Relaxed structures: Ia-3 Y2O3(110) on P-4m2 CdZnTe2(112) [zincblende (110)]

2 cells of Y2O3(110) on 3 of CdZnTe2(112), with [001] along [20-1]; the film is strained by +3.5% and +2.5% in the plane and −2.2% along its normal. The learned potential PET-MAD placed the film on the substrate, for up to three pairs of terminations. DFT then relaxed up to 6 Å on each side of the interface, with the rest of the substrate held and the rest of the film rigid, and the same atoms of each slab alone.

The interface (30 Cd, 120 O, 60 Te, 80 Y and 30 Zn atoms), relaxed in r2SCAN+rVV10:
320
Lattice="6.2657 8.9427 0 -12.5314 8.9427 0 0 0 53.76" pbc="T T F"
Te -10.996 8.486 7.146
Te -4.73 8.486 7.146
Te 1.535 8.486 7.146
Te -4.942 4.248 7.309
Te 1.324 4.248 7.309
Te -4.942 13.191 7.309
Zn -3.578 6.335 7.998
Zn 2.688 6.335 7.998
Cd -9.852 10.868 7.96
Cd -3.586 10.868 7.96
Cd 2.679 10.868 7.96
Zn -3.578 15.277 7.998
Zn 0.023 4.149 9.59
Te -7.802 6.304 9.59
Te -1.536 6.304 9.59
Cd -6.178 8.62 9.551
Cd 0.087 8.62 9.551
Zn -6.243 13.092 9.59
Zn 0.023 13.092 9.59
Te -7.802 15.247 9.59
Cd -6.178 17.563 9.551
Te -1.519 1.997 9.788
Te -7.785 10.94 9.788
Te -1.519 10.94 9.788
Te -4.702 4.096 11.774
Te 1.564 4.096 11.774
Te -4.702 13.039 11.774
Cd -3.133 6.423 11.888
Cd 3.133 6.422 11.888
Zn -9.399 10.894 11.888
Zn -3.133 10.894 11.888
Zn 3.133 10.894 11.888
Cd -3.133 15.365 11.888
Te -10.965 8.753 11.981
Te -4.699 8.753 11.981
Te 1.566 8.753 11.981
Te -1.566 1.897 14.031
Te -7.832 10.84 14.031
Te -1.566 10.84 14.031
Cd 0 4.227 14.124
Zn -6.266 8.699 14.124
Zn 0 8.699 14.124
Cd -6.266 13.17 14.124
Cd 0 13.17 14.124
Zn -6.266 17.642 14.124
Te -7.832 6.558 14.216
Te -1.566 6.558 14.216
Te -7.832 15.5 14.216
Te -10.965 8.645 16.266
Te -4.699 8.645 16.266
Te 1.566 8.645 16.266
Zn -3.133 6.504 16.359
Zn 3.133 6.504 16.359
Cd -9.399 10.975 16.359
Cd -3.133 10.975 16.359
Cd 3.133 10.975 16.359
Zn -3.133 15.447 16.359
Te -4.699 4.362 16.452
Te 1.566 4.362 16.452
Te -4.699 13.305 16.452
Te -7.832 6.45 18.502
Te -1.566 6.45 18.502
Te -7.832 15.393 18.502
Zn 0 4.309 18.594
Cd -6.266 8.78 18.594
Cd 0 8.78 18.594
Zn -6.266 13.251 18.594
Zn 0 13.251 18.594
Cd -6.266 17.723 18.594
Te -1.566 2.167 18.687
Te -7.832 11.11 18.687
Te -1.566 11.11 18.687
Te -4.699 4.255 20.737
Te 1.566 4.255 20.737
Te -4.699 13.198 20.737
Cd -3.133 6.585 20.83
Cd 3.133 6.585 20.83
Zn -9.399 11.056 20.83
Zn -3.133 11.056 20.83
Zn 3.133 11.056 20.83
Cd -3.133 15.528 20.83
Te -10.965 8.915 20.922
Te -4.699 8.915 20.922
Te 1.566 8.915 20.922
Te -1.447 2.036 22.842
Zn -0.16 8.918 22.902
Te -7.801 10.986 22.991
Te -1.691 11.057 23.003
Cd -0.002 13.312 23.038
Te -7.694 15.597 23.019
Cd 0.04 4.402 23.127
Te -7.821 6.692 23.15
Te -1.607 6.721 23.188
Zn -6.24 8.84 23.168
Cd -6.139 13.256 23.182
Zn -6.164 17.779 23.15
Te 1.704 8.781 24.75
Zn 2.992 6.473 24.85
Cd -2.997 2.149 25.119
Te -4.521 4.509 25.274
Te -10.858 8.785 25.323
Cd -3.406 11.153 25.291
Zn -3.114 15.519 25.293
Zn -3.125 6.789 25.401
Cd -9.243 11.147 25.389
Te 1.515 4.409 25.509
Te -4.867 8.788 25.545
Te -4.835 13.54 25.672
Cd -0.336 8.621 26.457
Zn -0.351 13.293 26.729
Te 4.181 6.867 27.103
Te -1.398 11.044 27.256
Te -1.539 2.061 27.414
Te -7.787 6.495 27.428
Te -1.621 6.521 27.618
Cd -6.224 17.474 27.633
Zn -0.185 4.292 27.742
Zn -6.787 13.876 27.7
Te -7.87 11.428 27.834
Cd -5.983 9.353 28.281
O -11.498 8.357 29.589
O -6.645 14.334 29.644
O 0.035 3.924 29.654
Y -9.164 8.321 29.759
Y 0.062 8.352 29.943
O -3.457 12.702 29.908
O -3.698 5.27 30.011
Y -5.644 6.166 30.05
Y 3.658 6.254 30.049
O -6.904 8.154 30.032
O -4.796 10.229 29.975
Y 0.683 1.742 30.093
Y -2.556 10.633 30.117
Y -5.564 12.414 30.206
Y -2.439 3.435 30.253
O 2.284 7.954 30.256
O -2.193 8.468 30.277
O -0.208 10.394 30.295
O -9.647 10.224 30.44
O -1.353 1.427 30.561
Y -5.659 15.777 31.333
O -6.713 4.896 31.374
O 2.764 4.853 31.388
O -9.583 7.021 31.414
Y -2.582 6.774 31.509
O -0.216 6.945 31.56
Y 0.47 4.784 31.735
Y -5.87 9.26 31.728
Y 3.481 9.252 31.711
O -6.903 11.317 31.704
O 2.462 11.313 31.671
Y -2.742 13.705 31.687
O -4.857 7.145 31.835
O 4.644 7.123 31.759
O -1.774 4.537 32.021
Y -9.143 11.621 32.014
Y 0.218 11.656 31.984
O -5.08 13.656 32.022
O 1.032 2.619 32.078
O -2.133 11.548 32.106
O -5.299 16.87 33.323
Y -6.111 6.038 33.399
Y 3.342 6.04 33.387
O -2.167 7.894 33.434
O -4.752 10.348 33.403
O -1.663 1.405 33.489
O 2.473 8.223 33.545
O -6.957 8.26 33.514
Y -2.914 3.305 33.602
Y -9.221 7.849 33.562
Y 0.213 7.829 33.601
Y -6.057 12.284 33.598
O 1.153 5.634 33.747
O -9.536 10.101 33.687
O -0.123 10.091 33.66
O -2.049 14.606 33.725
Y 0.594 1.246 33.803
O -5.177 3.959 33.759
Y -2.492 10.158 33.813
O -8.29 12.894 33.771
O -2.063 4.775 35.099
O -5.196 13.717 35.099
O -5.003 6.795 35.176
O 4.395 6.795 35.176
Y -5.632 9.094 35.183
Y 3.766 9.094 35.183
O 1.225 2.856 35.317
O -1.908 11.799 35.317
Y -2.727 6.994 35.409
Y -8.992 11.465 35.41
Y 0.407 11.466 35.41
Y -5.86 15.937 35.409
O -6.677 11.131 35.503
O 2.721 11.131 35.503
Y 0.176 4.893 35.636
O -9.85 7.192 35.643
O -0.451 7.192 35.643
Y -2.957 13.835 35.636
O -0.257 0.268 35.72
O -3.39 9.211 35.72
Y -2.939 3.802 37.016
Y -6.072 12.744 37.016
O -6.563 8.357 37.076
O 2.835 8.357 37.076
O -9.68 10.053 37.07
O -0.282 10.053 37.07
Y 0.616 1.712 37.239
O -5.312 3.881 37.179
Y -5.668 6.153 37.241
Y 3.731 6.153 37.241
Y -2.517 10.655 37.239
O -8.445 12.824 37.179
O -7.913 5.738 37.302
O 1.486 5.738 37.302
O -0.684 3.637 37.407
O -3.303 6.037 37.407
O -3.817 12.58 37.407
O -6.436 14.98 37.407
Y -8.782 7.962 37.465
Y 0.617 7.962 37.465
O -0.426 0.393 38.758
O -3.297 2.513 38.833
O -3.559 9.335 38.758
Y -8.789 11.289 38.842
Y 0.609 11.289 38.842
O -6.429 11.456 38.833
O -0.673 6.84 38.984
O -3.806 15.783 38.984
Y 0.408 4.755 39.071
Y -5.862 9.23 39.07
Y 3.537 9.23 39.07
Y -2.725 13.698 39.071
O 1.486 2.672 39.158
O -1.646 11.615 39.158
O -5.291 7.003 39.307
O 4.107 7.003 39.307
Y -2.932 7.171 39.298
Y -6.064 16.114 39.298
O -8.161 9.122 39.383
O 1.238 9.122 39.383
Y 0.194 1.55 40.676
O -7.901 5.877 40.732
O 1.497 5.877 40.732
Y -2.939 10.492 40.676
O -8.416 12.422 40.734
O 0.982 12.422 40.734
O -0.674 3.776 40.838
O -3.807 12.719 40.838
Y -2.918 3.363 40.9
Y -9.202 7.801 40.902
Y 0.197 7.801 40.902
Y -6.051 12.306 40.9
O -3.276 5.637 40.962
O -6.409 14.58 40.962
Y -5.644 5.715 41.125
Y 3.755 5.715 41.125
O -11.439 8.405 41.07
O -2.041 8.405 41.07
O -5.156 10.1 41.065
O 4.242 10.1 41.065
O -8.312 9.229 42.408
O 1.086 9.229 42.408
O 1.26 2.318 42.486
Y 0.637 4.611 42.501
O -1.873 11.261 42.486
Y -2.496 13.554 42.501
Y -2.739 6.988 42.72
O -5.054 7.327 42.653
O 4.345 7.327 42.653
Y -8.997 11.467 42.701
Y 0.401 11.467 42.701
Y -5.871 15.931 42.72
O -0.42 6.64 42.799
O -3.553 15.583 42.799
Y -6.118 9.364 42.915
Y 3.28 9.364 42.915
O -3.589 2.71 42.973
O -6.511 4.743 43.049
O 2.887 4.743 43.049
O -6.722 11.653 42.973
O -0.342 3.824 44.363
O -3.419 5.566 44.427
Y -9.243 8.213 44.359
Y 0.155 8.213 44.359
O -3.474 12.767 44.363
O -6.552 14.509 44.427
O -11.561 8.331 44.456
O -2.162 8.331 44.456
Y 0.588 1.642 44.576
Y -2.544 10.585 44.576
O -1.694 1.255 44.667
Y -5.636 6.191 44.678
Y 3.763 6.191 44.678
O -4.827 10.198 44.667
O -9.591 10.501 44.675
O -0.193 10.501 44.675
O -6.951 8.119 44.76
O 2.447 8.119 44.76
Y -2.607 3.448 44.95
Y -5.74 12.391 44.95
O -6.685 4.783 46.025
O 2.714 4.783 46.025
O -9.598 6.869 46.031
O -0.2 6.869 46.031
Y -2.484 6.704 46.091
Y -5.617 15.646 46.091
Y 0.324 4.698 46.238
Y -5.873 9.207 46.232
Y 3.525 9.207 46.232
Y -2.808 13.641 46.238
O -7.088 11.125 46.323
O 2.31 11.125 46.323
O -4.587 7.453 46.37
O 4.812 7.453 46.37
Y -9.295 11.71 46.407
Y 0.104 11.71 46.407
O 1.066 2.526 46.548
O -2.067 11.468 46.548
O -1.838 4.675 46.62
O -4.971 13.618 46.62

The strained slab of Ia-3 Y2O3(110) alone (120 O and 80 Y atoms), relaxed in r2SCAN+rVV10:
200
Lattice="6.2657 8.9427 0 -12.5314 8.9427 0 0 0 30.24" pbc="T T F"
O -0.198 3.832 6.72
O -3.331 12.775 6.72
O -3.604 5.395 6.798
Y -9.233 8.425 6.845
Y 0.166 8.425 6.845
O -6.737 14.337 6.798
O -11.448 8.417 6.888
O -2.05 8.417 6.888
Y 0.585 1.723 7.012
Y -5.606 6.237 7.001
Y 3.793 6.237 7.001
O -7.023 7.981 6.978
O 2.376 7.981 6.978
Y -2.548 10.666 7.012
O -1.542 1.414 7.141
O -4.675 10.357 7.14
O -9.582 10.482 7.078
O -0.184 10.482 7.078
Y -2.367 3.537 7.156
Y -5.5 12.48 7.156
O -6.652 4.894 8.28
O 2.746 4.894 8.28
Y -2.528 6.84 8.328
Y -5.66 15.782 8.328
O -9.558 7.008 8.439
O -0.159 7.008 8.439
Y 0.442 4.775 8.613
Y -5.904 9.29 8.553
Y 3.494 9.29 8.553
O -6.932 11.345 8.585
O 2.466 11.345 8.586
Y -2.691 13.718 8.613
O -4.798 7.18 8.729
O 4.6 7.18 8.729
Y -9.155 11.665 8.884
Y 0.243 11.665 8.884
O 1.016 2.579 8.977
O -1.824 4.631 8.967
O -2.116 11.521 8.977
O -4.957 13.574 8.967
O -1.647 1.399 10.333
Y -6.087 6.055 10.307
Y 3.311 6.055 10.307
O -2.163 7.925 10.302
O -4.779 10.341 10.333
O -5.296 16.868 10.302
O -6.947 8.246 10.436
O 2.451 8.246 10.436
Y -2.924 3.315 10.505
Y -9.188 7.838 10.516
Y 0.21 7.838 10.516
O -9.523 10.101 10.545
O -0.124 10.101 10.545
Y -6.057 12.257 10.505
Y 0.611 1.226 10.719
O -5.179 3.956 10.669
O 1.131 5.636 10.657
Y -2.522 10.168 10.719
O -8.312 12.899 10.669
O -2.002 14.579 10.657
O -2.068 4.771 12.004
O -5.2 13.714 12.004
O -5.008 6.792 12.081
O 4.391 6.792 12.081
Y -5.636 9.09 12.088
Y 3.762 9.09 12.088
O 1.221 2.853 12.223
O -1.912 11.796 12.223
Y -2.731 6.991 12.315
Y -8.996 11.462 12.315
Y 0.402 11.462 12.315
Y -5.864 15.933 12.315
O -6.681 11.128 12.409
O 2.717 11.128 12.409
Y 0.172 4.889 12.541
O -9.854 7.189 12.548
O -0.455 7.189 12.548
Y -2.961 13.832 12.541
O -0.261 0.265 12.625
O -3.394 9.207 12.625
Y -2.944 3.798 13.921
Y -6.077 12.741 13.921
O -6.567 8.353 13.981
O 2.831 8.353 13.981
O -9.684 10.05 13.976
O -0.286 10.05 13.976
Y 0.612 1.709 14.144
O -5.316 3.877 14.084
Y -5.672 6.149 14.147
Y 3.727 6.149 14.147
Y -2.521 10.651 14.144
O -8.449 12.82 14.084
O -7.917 5.735 14.207
O 1.482 5.735 14.207
O -0.689 3.634 14.313
O -3.308 6.034 14.313
O -3.821 12.576 14.313
O -6.44 14.977 14.313
Y -8.786 7.958 14.37
Y 0.613 7.958 14.37
O -0.43 0.389 15.663
O -3.301 2.51 15.738
O -3.563 9.332 15.663
Y -8.793 11.286 15.747
Y 0.605 11.286 15.747
O -6.434 11.453 15.738
O -0.677 6.837 15.889
O -3.81 15.78 15.889
Y 0.404 4.752 15.976
Y -5.866 9.226 15.976
Y 3.533 9.226 15.976
Y -2.729 13.694 15.976
O 1.482 2.669 16.064
O -1.651 11.611 16.064
O -5.296 7 16.213
O 4.103 7 16.213
Y -2.936 7.168 16.204
Y -6.069 16.111 16.204
O -8.165 9.119 16.288
O 1.234 9.119 16.288
Y 0.19 1.546 17.582
O -7.905 5.873 17.638
O 1.493 5.873 17.638
Y -2.943 10.489 17.582
O -8.42 12.418 17.639
O 0.978 12.418 17.639
O -0.678 3.773 17.744
O -3.811 12.716 17.744
Y -2.922 3.36 17.805
Y -9.206 7.798 17.808
Y 0.193 7.798 17.808
Y -6.055 12.302 17.805
O -3.28 5.633 17.868
O -6.413 14.576 17.868
Y -5.648 5.712 18.03
Y 3.751 5.712 18.03
O -11.444 8.402 17.976
O -2.045 8.401 17.976
O -5.16 10.097 17.971
O 4.238 10.097 17.971
O -8.316 9.225 19.314
O 1.082 9.225 19.314
O 1.256 2.315 19.391
Y 0.633 4.607 19.407
O -1.877 11.257 19.391
Y -2.5 13.55 19.407
Y -2.743 6.985 19.626
O -5.058 7.324 19.559
O 4.341 7.324 19.559
Y -9.001 11.464 19.606
Y 0.397 11.464 19.606
Y -5.876 15.927 19.626
O -0.424 6.637 19.705
O -3.557 15.58 19.705
Y -6.122 9.361 19.821
Y 3.276 9.361 19.821
O -3.593 2.707 19.879
O -6.726 11.65 19.879
O -6.515 4.74 19.954
O 2.883 4.74 19.954
O -0.346 3.821 21.268
O -3.424 5.563 21.333
Y -9.248 8.209 21.265
Y 0.151 8.209 21.265
O -3.479 12.763 21.268
O -6.557 14.506 21.333
O -11.565 8.327 21.361
O -2.167 8.327 21.361
Y 0.584 1.638 21.482
Y -2.549 10.581 21.482
O -1.698 1.252 21.572
Y -5.64 6.188 21.584
Y 3.759 6.188 21.584
O -4.831 10.195 21.572
O -9.596 10.497 21.58
O -0.197 10.498 21.58
O -6.955 8.116 21.665
O 2.443 8.116 21.665
Y -2.611 3.445 21.855
Y -5.744 12.388 21.855
O -6.689 4.78 22.931
O 2.71 4.78 22.931
O -9.603 6.866 22.937
O -0.204 6.866 22.937
Y -2.488 6.7 22.996
Y -5.621 15.643 22.996
Y 0.32 4.695 23.144
Y -5.877 9.203 23.138
Y 3.521 9.203 23.138
Y -2.813 13.638 23.144
O -7.092 11.121 23.229
O 2.306 11.121 23.229
O -4.591 7.449 23.275
O 4.808 7.449 23.275
Y -9.299 11.707 23.312
Y 0.1 11.706 23.312
O 1.062 2.522 23.453
O -1.842 4.672 23.525
O -2.071 11.465 23.453
O -4.975 13.615 23.525

The interface (30 Cd, 120 O, 60 Te, 80 Y and 30 Zn atoms), relaxed in r2SCAN+rVV10:
320
Lattice="6.2657 8.9427 0 -12.5314 8.9427 0 0 0 53.76" pbc="T T F"
Te -10.996 8.486 7.122
Te -4.73 8.486 7.122
Te 1.535 8.486 7.122
Te -4.942 4.248 7.285
Te 1.324 4.248 7.285
Te -4.942 13.191 7.285
Cd -9.852 10.868 7.935
Cd -3.586 10.868 7.935
Cd 2.679 10.868 7.935
Zn -3.578 6.335 7.974
Zn 2.688 6.335 7.974
Zn -3.578 15.277 7.974
Cd -6.178 8.62 9.527
Cd 0.087 8.62 9.527
Cd -6.178 17.563 9.527
Zn 0.023 4.149 9.566
Te -7.802 6.304 9.566
Te -1.536 6.304 9.566
Zn -6.243 13.092 9.566
Zn 0.023 13.092 9.566
Te -7.802 15.247 9.566
Te -1.519 1.997 9.763
Te -7.785 10.94 9.763
Te -1.519 10.94 9.763
Te -4.702 4.096 11.75
Te 1.564 4.096 11.75
Te -4.702 13.039 11.75
Cd -3.133 6.423 11.864
Cd 3.133 6.422 11.864
Zn -9.399 10.894 11.864
Zn -3.133 10.894 11.864
Zn 3.133 10.894 11.864
Cd -3.133 15.365 11.864
Te -10.965 8.753 11.957
Te -4.699 8.753 11.957
Te 1.566 8.753 11.957
Te -1.566 1.897 14.007
Te -7.832 10.84 14.007
Te -1.566 10.84 14.007
Cd 0 4.227 14.1
Zn -6.266 8.699 14.1
Zn 0 8.699 14.1
Cd -6.266 13.17 14.1
Cd 0 13.17 14.1
Zn -6.266 17.642 14.1
Te -7.832 6.558 14.192
Te -1.566 6.558 14.192
Te -7.832 15.5 14.192
Te -10.965 8.645 16.242
Te -4.699 8.645 16.242
Te 1.566 8.645 16.242
Zn -3.133 6.504 16.335
Zn 3.133 6.504 16.335
Cd -9.399 10.975 16.335
Cd -3.133 10.975 16.335
Cd 3.133 10.975 16.335
Zn -3.133 15.447 16.335
Te -4.699 4.362 16.427
Te 1.566 4.362 16.427
Te -4.699 13.305 16.427
Te -7.832 6.45 18.477
Te -1.566 6.45 18.477
Te -7.832 15.393 18.477
Zn 0 4.309 18.57
Cd -6.266 8.78 18.57
Cd 0 8.78 18.57
Zn -6.266 13.251 18.57
Zn 0 13.251 18.57
Cd -6.266 17.723 18.57
Te -1.566 2.167 18.663
Te -7.832 11.11 18.663
Te -1.566 11.11 18.663
Te -4.699 4.255 20.713
Te 1.566 4.255 20.713
Te -4.699 13.198 20.713
Cd -3.133 6.585 20.805
Cd 3.133 6.585 20.805
Zn -9.399 11.056 20.805
Zn -3.133 11.056 20.805
Zn 3.133 11.056 20.805
Cd -3.133 15.528 20.805
Te -10.965 8.915 20.898
Te -4.699 8.915 20.898
Te 1.566 8.915 20.898
Te -1.502 10.945 22.866
Te -7.859 11.015 22.941
Cd -6.393 13.4 22.935
Te -1.605 2.075 22.974
Te -7.702 6.741 22.98
Zn 6.183 8.861 22.954
Cd 0.027 13.286 23.036
Cd 0.095 4.338 23.145
Te -1.5 6.655 23.103
Zn -6.222 8.916 23.065
Te 4.557 6.761 23.242
Zn 0.072 8.802 23.159
Zn -9.297 6.797 25.027
Te -10.9 8.887 24.998
Cd -3.218 10.993 25.039
Te -4.489 13.563 24.993
Te -4.69 8.649 25.218
Zn -3.016 6.61 25.255
Cd 3.024 10.961 25.268
Cd -9.376 11.241 25.342
Te -4.666 4.446 25.356
Zn 3.005 6.719 25.497
Te 1.491 4.516 25.623
Te 1.329 8.77 25.556
Cd 5.783 8.82 26.69
Zn -0.621 13.329 26.675
Zn -6.395 13.6 26.671
Te -7.277 11.266 27.139
Te -7.963 6.677 27.25
Te -2.033 11.336 27.488
Te -1.7 2.148 27.641
Te -1.802 6.54 27.563
Cd -6.074 8.728 27.727
Te -7.882 15.441 27.66
Zn -0.171 4.216 27.775
Cd -0.246 9.324 28.18
O 0.54 4.156 29.577
O 0.46 10.818 29.727
O -5.444 9.154 29.776
O -9.054 10.97 29.909
O -2.593 13.035 30.027
Y 0.089 6.321 30.061
Y -3.298 8.581 30.126
Y -9.64 13.062 30.114
Y -3.063 15.157 30.073
O -10.614 8.103 30.24
O -0.975 8.319 30.168
Y 5.947 8.567 30.204
Y -0.325 13.023 30.171
O 3.865 9.162 30.25
Y 2.597 10.986 30.34
Y -6.917 11.054 30.306
O -4.422 4.211 30.477
O -7.223 6.299 30.513
O 2.141 6.327 30.496
O -7.492 13.202 30.454
Y -9.919 9.812 31.512
O -4.022 7.247 31.617
O -0.947 5.502 31.726
O -2.837 9.918 31.746
Y -0.438 9.896 31.669
O -7.2 16.138 31.722
O 0.275 1.032 31.765
Y -0.109 3.319 31.835
Y -6.299 7.798 31.796
Y 3.09 7.825 31.829
O -4.14 14.426 31.816
Y -3.265 12.24 31.9
O -2.318 2.93 31.98
O 2.167 3.267 31.998
O -7.588 9.678 31.957
O -5.486 11.812 31.967
Y -3.234 5.058 32.069
O 1.766 9.774 32.069
O -0.853 12.086 32.071
Y -6.351 14.018 32.113
O -7.354 6.524 33.398
O 1.998 6.492 33.433
Y -3.189 8.425 33.504
O -10.243 8.618 33.481
O -0.848 8.598 33.476
Y -6.314 17.374 33.519
O -4.492 3.995 33.651
Y -6.546 10.835 33.709
Y 2.881 10.851 33.732
O -7.644 12.908 33.651
Y -3.412 15.332 33.749
Y -0.274 6.366 33.76
O -5.442 8.748 33.768
O 3.951 8.762 33.805
O 0.261 4.129 33.927
Y 2.636 4.33 33.93
Y -0.481 13.284 33.949
O -2.601 6.288 34.008
O -2.815 13.108 33.97
O -5.726 15.238 34.054
Y -6.751 7.65 35.318
Y 2.647 7.65 35.318
O 0.303 0.636 35.375
O -2.315 3.034 35.373
O -2.83 9.579 35.375
O -5.448 11.977 35.373
Y -3.616 4.958 35.543
Y -9.863 9.463 35.541
Y -0.465 9.463 35.541
O -7.62 9.876 35.479
O 1.779 9.876 35.479
Y -6.748 13.901 35.543
O -10.221 11.737 35.603
O -0.823 11.737 35.603
O -5.853 5.562 35.712
O 3.545 5.562 35.712
O -8.969 7.258 35.707
O 0.43 7.258 35.707
Y -0.058 2.873 35.766
Y -3.191 11.815 35.766
O -2.743 6.403 37.061
O -5.683 8.424 37.139
O 3.716 8.424 37.139
Y -6.312 10.722 37.146
Y 3.087 10.722 37.146
O -5.876 15.346 37.061
O 0.545 4.485 37.28
O -2.588 13.428 37.28
Y 2.86 4.152 37.373
Y -3.407 8.623 37.372
Y 5.992 8.623 37.372
Y -0.273 13.094 37.373
O -4.224 3.817 37.466
O -7.357 12.76 37.466
Y -0.503 6.521 37.599
O -10.529 8.821 37.606
O -1.131 8.821 37.606
Y -3.636 15.464 37.599
O -0.937 1.897 37.683
O -4.07 10.839 37.683
Y -3.619 5.43 38.979
O -7.243 9.986 39.039
O 2.156 9.985 39.039
O -10.36 11.682 39.033
O -0.961 11.682 39.033
Y -6.752 14.373 38.979
O -5.992 5.51 39.142
O 3.407 5.51 39.142
Y -0.064 3.341 39.201
Y -6.347 7.781 39.204
Y 3.051 7.781 39.204
Y -3.197 12.283 39.201
O -8.592 7.367 39.265
O 0.806 7.367 39.265
O -1.364 5.266 39.37
O -3.983 7.666 39.37
Y -9.461 9.591 39.428
Y -0.063 9.591 39.428
O -4.497 14.209 39.37
O -7.116 16.609 39.37
O -1.106 2.021 40.721
O -4.239 10.964 40.721
O -3.976 4.142 40.796
Y -9.469 12.918 40.804
Y -0.07 12.918 40.804
O -7.109 13.085 40.796
O -10.751 8.469 40.947
O -1.353 8.469 40.947
Y -0.272 6.384 41.034
Y -6.541 10.858 41.033
Y 2.857 10.858 41.033
Y -3.404 15.327 41.034
O 0.807 4.301 41.121
O -2.326 13.243 41.121
O -5.971 8.632 41.27
O 3.428 8.632 41.27
Y -3.611 8.8 41.261
Y 5.787 8.8 41.261
O -8.84 10.751 41.346
O 0.558 10.751 41.346
Y -0.495 3.166 42.633
Y -3.628 12.108 42.633
O -5.963 5.142 42.687
O 3.435 5.142 42.687
O -8.556 7.515 42.679
O 0.842 7.515 42.679
Y -3.593 4.997 42.831
O -1.364 5.424 42.797
Y -6.726 13.94 42.831
O -4.497 14.367 42.797
O -3.951 7.263 42.909
Y -9.898 9.444 42.853
Y -0.499 9.444 42.853
O -7.084 16.205 42.909
O 0.415 1.081 43.013
O -2.719 2.768 43.048
Y -6.294 7.345 43.041
Y 3.104 7.345 43.041
O -2.718 10.024 43.013
O -5.852 11.711 43.048
O 0.608 4.009 44.382
O -9.043 10.938 44.389
O 0.355 10.938 44.389
O -2.525 12.951 44.382
Y -0.046 6.303 44.474
Y -3.179 15.246 44.474
O -5.681 8.953 44.614
O 3.717 8.953 44.614
Y 2.864 4.194 44.746
Y -0.269 13.137 44.746
O -10.462 8.315 44.778
O -1.063 8.315 44.778
Y -3.337 8.606 44.801
Y -6.47 17.549 44.801
O -4.242 4.376 44.906
O -7.375 13.318 44.906
Y -6.739 11 45.034
Y 2.66 11 45.034
O -7.199 6.422 45.069
O 2.2 6.422 45.069
O 0.362 1.199 46.203
Y -9.89 10.072 46.212
O -2.771 10.142 46.203
Y -0.492 10.072 46.212
O -0.995 5.506 46.28
O -4.127 14.449 46.28
Y -0.044 3.317 46.351
O -4.191 7.107 46.38
Y -6.3 7.873 46.351
Y 3.099 7.873 46.351
Y -3.177 12.259 46.351
O -7.324 16.049 46.38
O -2.323 3.055 46.489
Y -3.048 5.153 46.525
O -5.456 11.998 46.489
Y -6.181 14.096 46.525
O 2.204 3.278 46.639
O -7.739 9.499 46.566
O 1.66 9.499 46.566
O -0.929 12.22 46.639
